Relaxed structures from a DFT study of O on C's site at the Si core of the 30° Shockley partial in SiC (F-43m)

They can include metastable forms and reference structures, such as a clean host or a free molecule. Learned potentials proposed many of the starting structures, and made any amorphous part.

The defect in the dipole's cell (C287OSi288, charge +1, net moment 1 μB), relaxed in r2SCAN:
576
Lattice="16.4965 -15.1155 0.7512 15.6266 15.1155 -0.6638 0 0 12.3218" pbc="T T T"
C 9.616 7.215 -0.252
Si 20.339 5.348 -0.176
C 20.321 7.226 -0.176
Si 11.413 7.84 -0.172
Si 22.091 7.86 -0.232
Si 13.27 2.823 -0.094
C 13.222 4.709 -0.14
C 18.571 4.714 -0.131
Si 15.003 5.336 -0.122
C 14.987 7.223 -0.128
Si 16.768 7.851 -0.127
C 11.436 9.735 -0.141
C 16.772 9.737 -0.099
Si 13.232 10.365 -0.091
Si 18.55 10.363 -0.121
C 18.569 12.248 -0.068
Si 11.665 0.298 0.037
C 13.286 12.257 -0.013
Si 15.08 12.898 -0.006
C 9.972 -0.364 0.113
Si 9.986 -2.253 0.226
Si 20.648 -2.188 0.158
C 22.526 -5.337 0.323
Si 8.252 -4.816 0.364
Si 24.322 -4.7 0.42
C 8.271 -2.995 0.359
C 24.336 -2.77 0.352
C 6.462 -5.392 0.452
Si 4.706 -2.234 0.548
Si 26.169 -2.177 0.69
C 4.735 -0.337 0.659
Si 3.049 0.319 0.746
C 31.685 -0.321 0.848
Si 29.933 0.319 0.903
C 3.236 2.211 0.915
C 26.309 -0.292 0.961
Si 5.058 2.819 0.976
Si 26.524 2.895 1.134
C 5.098 4.714 1.06
C 24.753 2.345 1.246
C 26.545 4.764 1.165
Si 6.904 5.315 1.194
C 7.367 -0.502 1.258
C 8.784 2.144 1.318
C 10.526 4.697 1.336
Si 22.994 5.387 1.277
C 22.983 7.253 1.29
Si 8.711 7.863 1.257
C 19.515 2.203 1.446
Si 10.565 2.805 1.386
Si 21.271 2.841 1.379
C 15.901 4.711 1.424
C 21.236 4.724 1.351
Si 12.315 5.328 1.387
Si 17.675 5.341 1.41
C 12.307 7.22 1.379
C 17.657 7.224 1.406
Si 14.096 7.848 1.413
Si 19.432 7.853 1.375
C 14.11 9.739 1.447
C 19.43 9.732 1.399
C 23.094 -0.314 1.468
Si 19.597 0.32 1.527
C 14.177 2.195 1.468
Si 15.947 2.826 1.465
Si 15.897 10.369 1.455
C 15.938 12.259 1.52
Si 17.724 12.895 1.502
C 12.521 -0.325 1.615
C 17.843 -0.318 1.566
Si 8.999 0.267 1.569
Si 14.275 0.31 1.575
Si 24.731 0.529 1.585
C 14.401 -12.902 1.693
Si 16.186 -12.271 1.673
C 16.231 -10.381 1.731
Si 18.017 -9.755 1.743
C 14.447 -5.347 1.749
Si 16.219 -4.719 1.733
C 16.174 -2.833 1.677
C 21.561 -2.824 1.747
Si 12.605 -2.21 1.701
Si 17.943 -2.201 1.667
Si 12.691 -9.736 1.778
C 12.691 -7.857 1.795
C 18.032 -7.863 1.764
Si 14.465 -7.231 1.763
Si 19.819 -7.239 1.801
C 19.812 -5.346 1.778
Si 10.886 -4.735 1.813
Si 21.596 -4.714 1.83
C 10.852 -2.853 1.777
Si 7.358 -2.304 1.84
Si 23.335 -2.158 1.791
C 23.417 -7.887 1.925
Si 9.135 -7.248 1.893
C 9.124 -5.38 1.907
C 25.226 -5.337 1.987
Si 5.576 -4.763 2.007
C 5.589 -2.892 2.038
Si 27.033 -4.733 2.135
Si 5.797 0.273 2.115
C 27.073 -2.84 2.215
Si 28.893 -2.216 2.28
C 2.19 -0.325 2.28
Si 0.445 0.317 2.331
C 29.032 -0.323 2.421
Si 27.301 0.326 2.51
C 5.988 2.154 2.506
C 27.378 2.224 2.644
Si 25.661 5.387 2.728
Si 7.816 2.743 2.782
Si 23.888 2.952 2.813
C 7.813 4.664 2.77
C 23.876 4.801 2.807
Si 9.607 5.317 2.849
C 9.609 7.229 2.823
Si 22.094 7.869 2.847
C 22.16 2.228 2.92
C 13.22 4.705 2.943
C 18.572 4.717 2.945
Si 20.34 5.354 2.899
C 20.323 7.232 2.901
Si 11.406 7.851 2.905
C 11.421 9.749 2.934
Si 22.214 0.339 3.011
C 11.481 2.183 2.967
C 16.852 2.199 3.012
Si 13.264 2.817 2.989
Si 18.613 2.834 2.982
Si 15.003 5.334 2.959
C 14.988 7.223 2.954
Si 16.77 7.851 2.954
C 16.778 9.74 2.982
Si 13.219 10.37 2.988
Si 18.56 10.368 2.959
C 18.601 12.259 3.012
C 15.186 -0.321 3.117
C 20.479 -0.307 3.093
Si 11.582 0.301 3.131
Si 16.937 0.314 3.092
C 13.259 12.262 3.064
Si 15.06 12.898 3.074
C 17.059 -12.903 3.203
Si 18.856 -12.275 3.214
C 13.507 -2.841 3.238
C 18.848 -2.83 3.233
Si 15.265 -2.206 3.204
Si 20.617 -2.19 3.239
C 9.789 -0.343 3.214
Si 13.53 -12.264 3.253
C 13.567 -10.376 3.302
C 18.905 -10.383 3.284
Si 20.701 -9.763 3.34
Si 15.347 -9.749 3.28
C 15.355 -7.861 3.3
Si 11.802 -7.235 3.347
Si 17.134 -7.234 3.3
C 11.785 -5.358 3.338
C 17.119 -5.346 3.284
Si 13.551 -4.723 3.29
Si 18.897 -4.718 3.298
Si 9.942 -2.22 3.311
C 10.032 -7.866 3.407
C 20.721 -7.864 3.356
Si 22.515 -7.241 3.435
C 22.522 -5.329 3.4
C 24.331 -2.748 3.409
C 6.455 -5.373 3.532
Si 8.217 -4.736 3.451
Si 24.316 -4.678 3.483
C 8.179 -2.818 3.451
Si 4.768 -2.242 3.625
Si 26.179 -2.183 3.75
C 4.947 -0.348 3.715
Si 3.147 0.304 3.809
C 31.656 -0.322 3.934
Si 24.769 0.532 3.946
C 26.414 -0.317 4.049
Si 29.91 0.319 3.992
C 3.26 2.199 3.989
Si 5.073 2.81 4.049
C 5.104 4.71 4.132
Si 26.536 2.905 4.218
C 26.55 4.771 4.247
C 24.777 2.344 4.331
Si 6.905 5.317 4.269
Si 8.706 7.876 4.333
C 8.75 2.127 4.417
C 10.517 4.695 4.418
C 21.229 4.742 4.429
Si 22.991 5.396 4.364
C 22.982 7.26 4.371
C 14.182 2.194 4.546
C 19.505 2.211 4.525
Si 10.551 2.795 4.473
Si 15.951 2.825 4.544
Si 21.255 2.867 4.456
C 15.904 4.71 4.504
Si 12.311 5.327 4.467
Si 17.678 5.339 4.49
C 12.303 7.222 4.455
C 17.658 7.222 4.487
Si 14.094 7.848 4.492
Si 19.433 7.85 4.457
C 14.106 9.74 4.522
C 19.429 9.728 4.483
Si 15.895 10.368 4.532
C 17.824 -0.315 4.648
C 23.18 -0.263 4.565
Si 14.28 0.308 4.637
Si 19.569 0.329 4.61
C 15.932 12.259 4.593
Si 17.723 12.896 4.573
Si 17.918 -2.2 4.743
C 12.53 -0.328 4.663
C 14.394 -12.902 4.775
Si 16.181 -12.269 4.754
C 16.229 -10.38 4.812
Si 18.015 -9.751 4.823
C 18.032 -7.86 4.845
Si 14.465 -7.23 4.846
C 14.444 -5.347 4.832
Si 16.215 -4.719 4.815
C 10.855 -2.858 4.833
C 16.159 -2.834 4.758
C 21.558 -2.805 4.818
Si 12.607 -2.213 4.768
Si 23.339 -2.126 4.844
Si 8.927 0.261 4.822
Si 12.694 -9.733 4.859
C 12.692 -7.855 4.878
Si 19.818 -7.234 4.881
C 19.812 -5.339 4.858
Si 10.888 -4.738 4.88
Si 21.596 -4.701 4.903
C 23.416 -7.883 5.003
Si 9.136 -7.248 4.955
C 9.125 -5.383 4.952
C 25.215 -5.322 5.069
Si 5.574 -4.768 5.1
Si 7.336 -2.297 5.101
Si 27.021 -4.725 5.216
C 5.577 -2.901 5.15
C 27.05 -2.833 5.309
C 2.202 -0.323 5.324
Si 28.873 -2.208 5.365
Si 0.451 0.316 5.386
Si 5.72 0.291 5.368
C 29.004 -0.315 5.522
Si 27.251 0.34 5.601
C 5.956 2.18 5.605
C 7.339 -0.489 5.681
C 27.375 2.23 5.729
Si 25.656 5.391 5.808
Si 7.797 2.758 5.873
Si 23.89 2.917 5.879
C 7.808 4.675 5.851
C 23.879 4.784 5.882
Si 9.604 5.322 5.929
C 9.607 7.24 5.902
Si 22.092 7.862 5.93
Si 22.213 0.4 6.034
C 11.499 2.185 6.044
C 22.143 2.262 5.981
C 13.224 4.709 6.02
C 18.572 4.716 6.03
Si 15.005 5.336 6.038
Si 20.339 5.351 5.985
C 14.988 7.223 6.033
C 20.322 7.228 5.985
Si 16.769 7.85 6.033
Si 11.407 7.852 5.983
C 11.421 9.751 6.011
Si 18.55 10.362 6.039
C 20.479 -0.294 6.146
C 16.851 2.198 6.097
Si 13.272 2.823 6.067
Si 18.613 2.834 6.067
C 16.772 9.736 6.061
Si 13.221 10.369 6.065
C 18.569 12.247 6.092
C 13.256 12.261 6.14
C 15.171 -0.32 6.203
Si 11.666 0.299 6.199
Si 16.929 0.313 6.178
Si 15.067 12.9 6.152
C 17.062 -12.904 6.277
Si 13.527 -12.264 6.336
Si 18.86 -12.275 6.288
C 13.498 -2.836 6.322
C 18.823 -2.827 6.3
Si 15.259 -2.204 6.289
Si 20.576 -2.178 6.284
C 9.973 -0.363 6.274
C 13.567 -10.376 6.384
C 18.907 -10.383 6.359
Si 20.703 -9.766 6.416
Si 15.347 -9.749 6.361
C 15.356 -7.861 6.381
C 20.722 -7.865 6.435
Si 11.798 -7.23 6.429
Si 17.135 -7.234 6.381
C 11.776 -5.351 6.42
C 17.119 -5.347 6.365
Si 13.545 -4.72 6.372
Si 18.895 -4.715 6.376
Si 9.988 -2.253 6.388
C 10.024 -7.852 6.488
Si 22.514 -7.24 6.512
C 22.517 -5.327 6.479
Si 8.253 -4.815 6.525
C 8.273 -2.995 6.52
C 24.301 -2.746 6.487
C 6.463 -5.391 6.613
Si 24.298 -4.666 6.562
Si 4.707 -2.234 6.709
Si 26.127 -2.162 6.833
C 4.735 -0.336 6.82
Si 3.049 0.32 6.907
C 31.682 -0.321 7.009
C 26.299 -0.285 7.111
Si 29.93 0.319 7.058
C 3.237 2.212 7.076
Si 5.059 2.821 7.136
C 5.099 4.717 7.22
Si 26.521 2.896 7.292
C 26.545 4.765 7.327
C 7.368 -0.502 7.419
C 24.748 2.352 7.403
Si 6.904 5.317 7.353
Si 22.994 5.391 7.441
Si 8.708 7.869 7.418
C 8.784 2.145 7.478
Si 10.565 2.807 7.545
Si 21.265 2.856 7.545
C 10.526 4.701 7.492
C 21.234 4.734 7.518
Si 12.316 5.331 7.545
C 12.306 7.224 7.533
C 22.983 7.257 7.453
Si 19.433 7.852 7.538
C 23.037 -0.208 7.566
C 14.179 2.195 7.63
C 19.513 2.209 7.612
Si 15.949 2.826 7.627
C 15.903 4.711 7.585
Si 17.677 5.34 7.572
C 17.658 7.223 7.568
Si 14.096 7.849 7.571
C 14.107 9.741 7.601
C 19.431 9.731 7.561
Si 15.896 10.369 7.613
Si 23.135 -2.027 7.725
C 17.84 -0.315 7.731
Si 9 0.268 7.73
Si 14.277 0.309 7.737
Si 19.59 0.327 7.688
Si 24.718 0.535 7.725
C 15.934 12.259 7.675
Si 17.722 12.895 7.66
Si 16.186 -12.271 7.833
C 16.168 -2.833 7.843
Si 17.932 -2.199 7.831
C 12.523 -0.325 7.776
C 14.4 -12.903 7.854
C 16.231 -10.381 7.892
Si 18.018 -9.753 7.903
Si 12.691 -9.736 7.938
C 18.034 -7.861 7.925
Si 14.464 -7.231 7.925
C 14.445 -5.347 7.911
C 19.813 -5.342 7.941
Si 16.217 -4.719 7.896
C 10.854 -2.853 7.939
C 21.469 -2.817 7.854
Si 12.607 -2.21 7.863
C 12.691 -7.857 7.956
Si 19.819 -7.235 7.96
Si 10.887 -4.735 7.975
Si 21.591 -4.697 7.974
Si 7.359 -2.304 8.001
C 23.418 -7.879 8.084
Si 9.136 -7.246 8.055
C 9.124 -5.379 8.068
C 25.217 -5.296 8.158
Si 5.576 -4.763 8.169
C 5.589 -2.892 8.198
Si 27.036 -4.731 8.293
Si 5.798 0.273 8.275
C 27.027 -2.836 8.389
Si 28.888 -2.21 8.441
C 2.189 -0.325 8.44
Si 0.444 0.317 8.49
C 29.027 -0.322 8.58
Si 27.294 0.316 8.657
C 5.988 2.155 8.666
C 27.372 2.214 8.805
Si 7.816 2.741 8.942
C 7.814 4.664 8.93
Si 25.661 5.386 8.889
Si 23.888 2.951 8.974
C 23.877 4.799 8.97
Si 9.609 5.313 9.006
C 9.611 7.226 8.98
Si 22.094 7.869 9.01
C 11.482 2.183 9.126
C 22.161 2.23 9.089
Si 13.265 2.817 9.149
Si 18.616 2.834 9.149
C 13.219 4.706 9.101
C 18.573 4.716 9.11
Si 15.003 5.335 9.119
Si 20.341 5.352 9.067
C 14.988 7.223 9.113
C 20.323 7.231 9.066
Si 11.41 7.846 9.063
Si 16.77 7.852 9.114
C 11.427 9.747 9.091
C 16.778 9.741 9.141
Si 13.227 10.368 9.146
Si 18.56 10.368 9.119
Si 22.215 0.342 9.165
C 16.854 2.199 9.177
C 13.263 12.262 9.221
C 18.6 12.259 9.17
Si 15.065 12.899 9.231
C 15.189 -0.32 9.282
C 20.486 -0.308 9.258
Si 11.583 0.301 9.291
Si 16.941 0.314 9.26
C 17.06 -12.902 9.363
Si 13.528 -12.268 9.413
Si 18.858 -12.273 9.375
C 18.908 -10.379 9.445
Si 15.346 -9.749 9.441
C 17.122 -5.345 9.446
C 13.509 -2.84 9.403
C 18.853 -2.829 9.401
Si 15.268 -2.205 9.371
Si 20.621 -2.187 9.397
C 9.789 -0.343 9.375
C 13.566 -10.379 9.463
Si 20.705 -9.76 9.501
C 15.355 -7.861 9.461
C 20.73 -7.853 9.517
Si 11.802 -7.235 9.508
Si 17.136 -7.233 9.461
C 11.786 -5.358 9.5
Si 13.551 -4.723 9.452
Si 18.901 -4.716 9.461
Si 9.943 -2.22 9.473
C 10.032 -7.867 9.568
Si 22.527 -7.24 9.596
C 22.552 -5.292 9.565
Si 8.217 -4.736 9.612
C 8.179 -2.818 9.612
C 6.455 -5.373 9.694
Si 24.366 -4.781 9.708
Si 4.768 -2.242 9.785
C 4.946 -0.348 9.876
O 24.596 -2.948 9.969
Si 26.309 -2.208 9.989
Si 3.147 0.304 9.969
C 31.655 -0.322 10.094
Si 24.777 0.514 10.083
C 3.26 2.2 10.149
C 26.411 -0.35 10.213
Si 29.909 0.32 10.152
Si 5.073 2.809 10.209
C 5.104 4.71 10.293
Si 26.536 2.898 10.378
C 26.55 4.765 10.408
Si 6.906 5.311 10.431
C 24.781 2.324 10.488
Si 22.992 5.391 10.528
C 22.982 7.256 10.533
Si 8.721 7.838 10.509
C 8.749 2.126 10.577
Si 10.551 2.792 10.633
Si 21.265 2.849 10.63
C 10.518 4.69 10.576
C 21.233 4.729 10.598
Si 12.312 5.324 10.626
C 12.304 7.219 10.615
C 17.657 7.223 10.648
Si 19.431 7.85 10.619
C 19.427 9.729 10.645
C 23.226 -0.327 10.705
C 14.181 2.195 10.707
C 19.511 2.205 10.693
Si 15.95 2.826 10.706
C 15.903 4.711 10.665
Si 17.676 5.34 10.652
Si 14.095 7.847 10.652
C 14.109 9.739 10.682
Si 15.898 10.369 10.692
Si 17.726 12.897 10.732
C 12.53 -0.328 10.824
C 17.837 -0.317 10.816
Si 14.28 0.309 10.799
Si 19.586 0.322 10.782
C 15.937 12.26 10.75
C 14.393 -12.903 10.935
Si 16.181 -12.269 10.914
C 16.171 -2.833 10.926
Si 12.607 -2.213 10.93
Si 17.937 -2.2 10.916
C 16.229 -10.379 10.972
Si 12.693 -9.735 11.02
Si 18.017 -9.75 10.984
C 12.692 -7.856 11.039
C 18.035 -7.858 11.005
Si 14.465 -7.231 11.007
Si 19.823 -7.234 11.044
C 14.447 -5.347 10.994
C 19.823 -5.338 11.018
Si 10.888 -4.738 11.042
Si 16.219 -4.718 10.978
C 10.854 -2.858 10.994
C 21.623 -2.819 10.965
Si 8.926 0.259 10.982
Si 9.135 -7.25 11.116
C 9.125 -5.384 11.114
Si 21.609 -4.711 11.078
Si 23.398 -2.161 11.077
C 23.421 -7.888 11.165
C 25.244 -5.369 11.254
Si 5.573 -4.768 11.261
C 5.576 -2.901 11.311
Si 7.335 -2.297 11.262
Si 27.055 -4.754 11.392
C 27.112 -2.858 11.502
Si 28.916 -2.212 11.542
C 2.202 -0.322 11.484
Si 0.452 0.317 11.547
Si 5.719 0.29 11.529
C 29.007 -0.318 11.685
C 7.339 -0.49 11.842
Si 27.253 0.334 11.777
C 5.955 2.178 11.765
C 27.376 2.224 11.889
Si 7.796 2.755 12.034
Si 23.899 2.9 12.041
C 7.808 4.67 12.013
C 23.881 4.772 12.042
Si 25.656 5.386 11.968
Si 9.608 5.309 12.093
Si 22.267 0.325 12.236
C 11.498 2.184 12.205
C 22.167 2.208 12.151
Si 18.614 2.832 12.228
C 20.511 -0.31 12.317
Si 16.931 0.313 12.34
C 16.851 2.198 12.258
C 17.062 -12.904 12.437
Si 18.86 -12.276 12.449
C 15.172 -0.319 12.363
Si 13.528 -12.266 12.497
C 13.567 -10.378 12.545
C 18.907 -10.383 12.519
Si 15.347 -9.749 12.523
C 15.357 -7.861 12.542
Si 17.137 -7.234 12.542
C 17.126 -5.345 12.524
Si 13.546 -4.72 12.532
Si 18.905 -4.718 12.54
C 13.499 -2.836 12.483
C 18.872 -2.83 12.469
Si 15.262 -2.204 12.45
Si 20.703 -9.769 12.578
C 10.023 -7.856 12.648
C 20.724 -7.868 12.596
Si 11.798 -7.232 12.589
C 11.776 -5.352 12.581
Si 22.517 -7.249 12.679
